Relaxed surfaces of TbK5Cu8F32 (P422)

Miller indices refer to the conventional cell with roughly a = 8.1 Å, c = 10.9 Å. A slab's termination, or an adsorbate's site, needn't be the most stable one. Unless it was free, the lattice is the bulk crystal's, which may come from another functional.

A (112) slab (24 Cu, 96 F, 15 K and 3 Tb atoms), relaxed in r2SCAN with the first 58 atoms held:
138
Lattice="10.9968 0 0 0 15.6962 0 0 0 27.666" pbc="T T F"
F 5.953 4.56 11.632
F 9.244 3.574 11.703
F 1.668 11.362 11.665
Cu 8.307 9.968 11.816
Cu 2.809 2.164 11.927
Cu 8.188 2.198 11.892
Cu 2.69 9.934 11.85
K 2.749 13.914 11.871
K 8.248 13.914 11.871
F 3.746 8.557 12.039
F 7.167 0.769 12.078
F 0.454 7.572 12.111
F 10.492 15.339 12.337
F 4.389 0.377 12.477
F 6.622 8.117 12.488
F 7.582 11.383 12.532
F 3.633 3.571 12.639
F 9.329 9.808 13.247
F 1.752 2 13.307
F 7.363 2.935 13.287
F 3.415 10.676 13.252
F 6.003 14.406 13.287
F 5.044 6.333 13.373
F 1.109 9.417 13.646
Cu 5.523 0.296 13.829
F 9.873 1.559 13.755
K 0 4.14 13.833
Tb 5.498 4.14 13.833
Cu 5.523 7.983 13.837
Cu 10.973 8.066 13.752
K 0 11.988 13.833
K 5.498 11.988 13.833
Cu 10.973 0.213 13.914
F 9.873 6.72 13.911
F 1.109 14.559 14.02
F 5.044 1.946 14.293
F 7.363 5.344 14.379
F 1.752 6.279 14.359
F 6.003 9.57 14.379
F 3.415 13.299 14.414
F 9.329 14.167 14.419
F 3.633 4.708 15.027
F 7.582 12.593 15.134
F 6.622 0.163 15.178
F 4.389 7.902 15.189
F 10.492 8.637 15.329
F 0.454 0.708 15.555
F 7.167 7.51 15.588
F 3.746 15.418 15.627
Cu 2.809 6.115 15.739
Cu 8.188 6.082 15.774
K 2.749 10.062 15.795
K 8.248 10.062 15.795
Cu 2.69 14.042 15.816
Cu 8.307 14.008 15.85
F 5.953 3.719 16.034
F 9.244 4.705 15.963
F 1.668 12.613 16.001
F 1.723 4.625 8.013
F 5.739 13.173 8.139
F 2.375 15.107 8.202
K 2.816 2.3 8.413
F 5.193 10.768 8.435
F 1.424 7.068 8.562
F 9.513 7.091 8.626
F 1.245 11.84 8.614
F 5.547 2.411 8.68
F 9.552 4.46 8.711
F 6.948 6.922 8.786
F 0.148 2.484 8.888
Cu 2.693 5.817 8.871
Cu 8.25 5.752 8.876
F 3.974 4.63 9.126
F 3.401 14.604 9.063
K 6.55 15.625 9.17
F 7.047 4.463 9.274
F 10.618 10.091 9.385
Cu 5.102 12.186 9.416
F 8.657 14.472 9.531
K 10.739 0.039 9.711
Cu 0 4.032 9.721
F 3.587 6.969 9.786
Cu 0.117 11.748 9.908
Tb 10.983 7.961 10.003
K 5.475 8.602 9.964
Cu 5.578 3.584 10.062
F 8.755 1.547 10.388
F 7.386 10.238 10.376
F 0.553 13.373 10.396
F 4.982 13.649 10.419
F 10.938 5.673 10.475
F 1.883 9.172 10.453
F 4.103 2.378 10.655
F 1.392 3.602 10.735
F 4.43 11.234 10.747
F 2.066 0.829 11.013
F 9.089 8.523 11.089
F 9.943 11.669 11.233
F 9.943 12.306 16.433
F 9.089 15.452 16.577
F 2.066 7.45 16.653
F 1.392 4.677 16.931
F 4.43 12.741 16.919
F 4.103 5.901 17.011
F 10.938 2.607 17.191
F 4.982 10.327 17.247
F 1.883 14.804 17.213
F 8.755 6.732 17.278
F 0.553 10.602 17.27
F 7.386 13.738 17.29
Cu 5.578 4.695 17.604
Tb 10.983 0.318 17.663
K 5.475 15.374 17.702
Cu 0.117 12.227 17.758
F 3.587 1.31 17.88
Cu 0 4.247 17.945
K 10.739 8.24 17.955
F 8.657 9.503 18.135
Cu 5.102 11.789 18.25
F 10.618 13.884 18.281
F 7.047 3.816 18.392
F 3.974 3.65 18.54
K 6.55 8.35 18.496
F 3.401 9.371 18.603
Cu 2.693 2.462 18.795
Cu 8.25 2.527 18.79
F 0.148 5.795 18.778
F 6.948 1.357 18.88
F 9.513 1.188 19.04
F 9.552 3.819 18.955
F 5.547 5.868 18.986
F 1.424 1.211 19.104
F 1.245 12.136 19.052
F 5.193 13.207 19.231
K 2.816 5.98 19.253
F 2.375 8.868 19.464
F 5.739 10.803 19.527
F 1.723 3.654 19.653
